Relaxed surfaces of Pt7CuSn8Te8 (P1)

Miller indices refer to the conventional cell with roughly a = 9.2 Å, b = 9.2 Å, c = 9.2 Å, alpha = 60.1°, beta = 59.9°, gamma = 60.1°. A slab's termination, or an adsorbate's site, needn't be the most stable one. Unless it was free, the lattice is the bulk crystal's, which may come from another functional.

A (101) slab (2 Cu, 14 Pt, 16 Sn and 16 Te atoms), relaxed in RPBE with the first 24 atoms held:
48
Lattice="9.3441 0 0 0.0137 9.4143 0 0 0 26.0799" pbc="T T F"
Sn 7.021 5.723 10.448
Te 2.316 0.99 10.497
Sn 8.184 2.256 10.488
Sn 3.54 6.921 10.472
Pt 9.347 4.56 11.344
Pt 4.658 9.269 11.308
Pt 9.326 9.294 11.314
Pt 4.666 4.604 11.353
Te 6.991 8.164 12.124
Te 5.802 2.233 12.192
Sn 2.331 3.402 12.231
Te 1.148 6.892 12.188
Te 8.133 4.566 13.849
Te 9.316 1.033 13.889
Te 4.643 5.753 13.867
Te 3.517 9.249 13.924
Pt 2.324 2.207 14.71
Pt 6.979 2.181 14.735
Cu 6.991 6.867 14.718
Pt 2.281 6.887 14.753
Sn 4.649 3.325 15.545
Sn 1.181 4.524 15.551
Sn 9.32 8.073 15.62
Sn 5.93 9.243 15.629
Te 3.286 0.113 7.026
Te 9.188 1.401 7.24
Te 7.966 4.792 7.191
Te 4.534 6.095 7.158
Cu 2.163 2.289 8.143
Pt 6.858 7.09 8.146
Pt 2.282 7.187 8.144
Pt 6.881 2.472 8.189
Sn 5.701 0.056 8.733
Sn 9.227 8.269 8.75
Sn 4.498 3.622 8.783
Sn 1.119 4.761 8.809
Sn 2.129 1.147 17.272
Sn 8.009 2.269 17.272
Sn 3.298 7.021 17.302
Te 6.777 5.807 17.49
Pt 4.423 4.598 17.924
Pt 9.156 4.691 17.893
Pt 4.478 9.383 17.895
Pt 9.151 9.32 17.968
Te 2.092 3.667 18.838
Te 5.494 2.269 18.894
Sn 6.773 8.441 18.912
Te 0.839 7.041 18.963

A (101) slab (2 Cu, 14 Pt, 16 Sn and 16 Te atoms), relaxed in RPBE with the first 24 atoms held:
48
Lattice="9.3441 0 0 0.0137 9.4143 0 0 0 26.0799" pbc="T T F"
Te 3.286 0.113 5.776
Te 7.966 4.792 5.941
Te 4.534 6.095 5.908
Te 9.188 1.401 5.99
Cu 2.163 2.289 6.893
Pt 6.881 2.472 6.939
Pt 6.858 7.09 6.896
Pt 2.282 7.187 6.894
Sn 5.701 0.056 7.483
Sn 4.498 3.622 7.533
Sn 9.227 8.269 7.5
Sn 1.119 4.761 7.559
Te 2.316 0.99 9.247
Sn 8.184 2.256 9.238
Sn 7.021 5.723 9.198
Sn 3.54 6.921 9.222
Pt 4.666 4.604 10.103
Pt 9.347 4.56 10.094
Pt 4.658 9.269 10.058
Pt 9.326 9.294 10.064
Te 5.802 2.233 10.942
Te 1.148 6.892 10.938
Te 6.991 8.164 10.874
Sn 2.331 3.402 10.981
Te 0.001 1.039 12.643
Te 8.164 4.561 12.609
Te 4.659 5.74 12.637
Te 3.544 9.24 12.729
Cu 6.993 6.828 13.442
Pt 2.322 2.178 13.513
Pt 7.024 2.21 13.471
Pt 2.313 6.901 13.514
Sn 4.686 3.264 14.245
Sn 1.25 4.529 14.263
Sn 9.31 7.986 14.281
Sn 6.059 9.245 14.363
Sn 8.062 2.26 16.005
Sn 2.155 1.112 16.058
Sn 3.352 7.009 16.052
Te 6.81 5.784 16.213
Pt 4.462 4.569 16.635
Pt 9.198 4.677 16.61
Pt 9.165 9.278 16.645
Pt 4.536 9.371 16.606
Te 5.541 2.254 17.606
Te 2.131 3.663 17.568
Te 0.861 7.029 17.671
Sn 6.806 8.4 17.653

A (101) slab with O added as an adsorbate (2 Cu, 1 O, 14 Pt, 16 Sn and 16 Te atoms), relaxed in RPBE with the first 24 atoms held:
49
Lattice="9.3441 0 0 0.0137 9.4143 0 0 0 26.0799" pbc="T T F"
Te 5.494 2.269 5.936
Te 0.839 7.041 5.867
Sn 6.773 8.441 5.918
Te 2.092 3.667 5.992
Pt 4.423 4.598 6.906
Pt 9.156 4.691 6.937
Pt 9.151 9.32 6.862
Pt 4.478 9.383 6.935
Te 6.777 5.807 7.34
Sn 3.298 7.021 7.528
Sn 2.129 1.147 7.558
Sn 8.009 2.269 7.558
Sn 9.32 8.073 9.21
Sn 5.93 9.243 9.201
Sn 4.649 3.325 9.285
Sn 1.181 4.524 9.279
Pt 2.324 2.207 10.12
Pt 6.979 2.181 10.095
Pt 2.281 6.887 10.077
Cu 6.991 6.867 10.112
Te 9.316 1.033 10.941
Te 3.517 9.249 10.906
Te 8.133 4.566 10.981
Te 4.643 5.753 10.962
Sn 2.338 3.359 12.644
Te 1.143 6.888 12.636
Te 5.782 2.217 12.673
Te 6.974 8.202 12.699
Pt 0.019 4.554 13.484
Pt 4.658 4.592 13.474
Pt 4.629 9.265 13.55
Pt 9.323 9.269 13.517
Te 2.288 0.952 14.333
Sn 8.231 2.215 14.33
Sn 7.037 5.726 14.296
Sn 3.574 6.897 14.302
Sn 1.124 4.923 15.932
Sn 4.616 3.741 16.028
Sn 9.244 8.205 16.077
Sn 5.689 9.344 16.138
O 2.552 3.497 16.478
Pt 6.847 2.334 16.666
Pt 6.918 6.955 16.661
Pt 2.352 7.173 16.678
Cu 1.888 1.7 16.948
Te 8.06 4.655 17.623
Te 4.612 6.067 17.734
Te 8.897 1.088 17.83
Te 3.354 9.31 18

A (101) slab (2 Cu, 14 Pt, 16 Sn and 16 Te atoms), relaxed in RPBE with the first 24 atoms held:
48
Lattice="9.3441 0 0 0.0137 9.4143 0 0 0 26.0799" pbc="T T F"
Te 5.494 2.269 5.936
Te 0.839 7.041 5.867
Sn 6.773 8.441 5.918
Te 2.092 3.667 5.992
Pt 4.423 4.598 6.906
Pt 9.156 4.691 6.937
Pt 9.151 9.32 6.862
Pt 4.478 9.383 6.935
Te 6.777 5.807 7.34
Sn 3.298 7.021 7.528
Sn 2.129 1.147 7.558
Sn 8.009 2.269 7.558
Sn 9.32 8.073 9.21
Sn 5.93 9.243 9.201
Sn 4.649 3.325 9.285
Sn 1.181 4.524 9.279
Pt 2.324 2.207 10.12
Pt 6.979 2.181 10.095
Pt 2.281 6.887 10.077
Cu 6.991 6.867 10.112
Te 9.316 1.033 10.941
Te 3.517 9.249 10.906
Te 8.133 4.566 10.981
Te 4.643 5.753 10.962
Sn 2.336 3.404 12.614
Te 5.801 2.223 12.671
Te 1.17 6.896 12.665
Te 6.985 8.153 12.735
Pt 0.027 4.579 13.505
Pt 4.653 4.574 13.512
Pt 4.66 9.283 13.535
Pt 9.333 9.265 13.488
Te 2.308 0.999 14.253
Sn 8.277 2.224 14.285
Sn 3.611 6.908 14.324
Sn 7.03 5.659 14.389
Sn 1.162 4.763 16.026
Sn 5.734 0.061 16.093
Sn 4.519 3.594 16.075
Sn 9.256 8.248 16.063
Cu 2.188 2.274 16.638
Pt 6.93 2.469 16.597
Pt 6.885 7.085 16.67
Pt 2.323 7.183 16.657
Te 9.221 1.395 17.549
Te 7.994 4.786 17.614
Te 4.563 6.096 17.662
Te 3.308 0.116 17.768

A (101) slab with CO added as an adsorbate (1 C, 2 Cu, 1 O, 14 Pt, 16 Sn and 16 Te atoms), relaxed in RPBE with the first 24 atoms held:
50
Lattice="9.3441 0 0 0.0137 9.4143 0 0 0 26.0799" pbc="T T F"
Te 5.494 2.269 5.936
Te 0.839 7.041 5.867
Sn 6.773 8.441 5.918
Te 2.092 3.667 5.992
Pt 4.423 4.598 6.906
Pt 9.156 4.691 6.937
Pt 9.151 9.32 6.862
Pt 4.478 9.383 6.935
Te 6.777 5.807 7.34
Sn 3.298 7.021 7.528
Sn 2.129 1.147 7.558
Sn 8.009 2.269 7.558
Sn 9.32 8.073 9.21
Sn 5.93 9.243 9.201
Sn 4.649 3.325 9.285
Sn 1.181 4.524 9.279
Pt 2.324 2.207 10.12
Pt 6.979 2.181 10.095
Pt 2.281 6.887 10.077
Cu 6.991 6.867 10.112
Te 9.316 1.033 10.941
Te 3.517 9.249 10.906
Te 8.133 4.566 10.981
Te 4.643 5.753 10.962
Sn 2.342 3.403 12.609
Te 5.77 2.233 12.659
Te 1.187 6.883 12.66
Te 6.975 8.144 12.704
Pt 0.022 4.567 13.499
Pt 4.621 4.621 13.529
Pt 9.334 9.248 13.46
Pt 4.648 9.255 13.523
Te 2.309 0.979 14.24
Sn 8.25 2.203 14.238
Sn 7.012 5.661 14.344
Sn 3.521 6.932 14.479
Sn 1.127 4.622 16.041
Sn 9.246 8.219 16.01
Sn 5.785 9.408 16.035
Sn 4.557 3.562 16.058
Cu 2.224 2.206 16.642
Pt 6.955 2.387 16.571
Pt 6.904 7.015 16.647
Pt 2.259 7.054 16.926
Te 9.242 1.317 17.542
Te 7.963 4.686 17.616
Te 3.445 0.157 17.768
Te 4.664 5.972 17.767
C 1.488 6.906 18.689
O 1.091 6.84 19.77

A (101) slab with CO added as an adsorbate (1 C, 2 Cu, 1 O, 14 Pt, 16 Sn and 16 Te atoms), relaxed in RPBE with the first 24 atoms held:
50
Lattice="9.3441 0 0 0.0137 9.4143 0 0 0 26.0799" pbc="T T F"
Te 3.286 0.113 5.776
Te 7.966 4.792 5.941
Te 4.534 6.095 5.908
Te 9.188 1.401 5.99
Cu 2.163 2.289 6.893
Pt 6.881 2.472 6.939
Pt 6.858 7.09 6.896
Pt 2.282 7.187 6.894
Sn 5.701 0.056 7.483
Sn 4.498 3.622 7.533
Sn 9.227 8.269 7.5
Sn 1.119 4.761 7.559
Te 2.316 0.99 9.247
Sn 8.184 2.256 9.238
Sn 7.021 5.723 9.198
Sn 3.54 6.921 9.222
Pt 4.666 4.604 10.103
Pt 9.347 4.56 10.094
Pt 4.658 9.269 10.058
Pt 9.326 9.294 10.064
Te 5.802 2.233 10.942
Te 1.148 6.892 10.938
Te 6.991 8.164 10.874
Sn 2.331 3.402 10.981
Te 8.158 4.561 12.603
Te 0.006 1.011 12.656
Te 4.651 5.762 12.65
Te 3.545 9.23 12.725
Pt 2.323 2.171 13.498
Pt 7.028 2.191 13.451
Cu 7.029 6.837 13.461
Pt 2.274 6.908 13.541
Sn 4.685 3.257 14.211
Sn 1.241 4.519 14.235
Sn 6.056 9.222 14.329
Sn 9.325 8.082 14.469
Sn 2.216 1.081 16.043
Sn 8.059 2.246 15.974
Sn 3.378 6.967 16.049
Te 6.886 5.703 16.172
Pt 4.525 4.534 16.615
Pt 9.269 4.617 16.618
Pt 4.57 9.333 16.59
Pt 9.23 9.312 16.949
Te 5.578 2.211 17.595
Te 2.216 3.626 17.56
Sn 6.752 8.242 17.635
Te 0.98 6.893 17.776
C 9.313 0.672 18.711
O 0.044 1.101 19.783
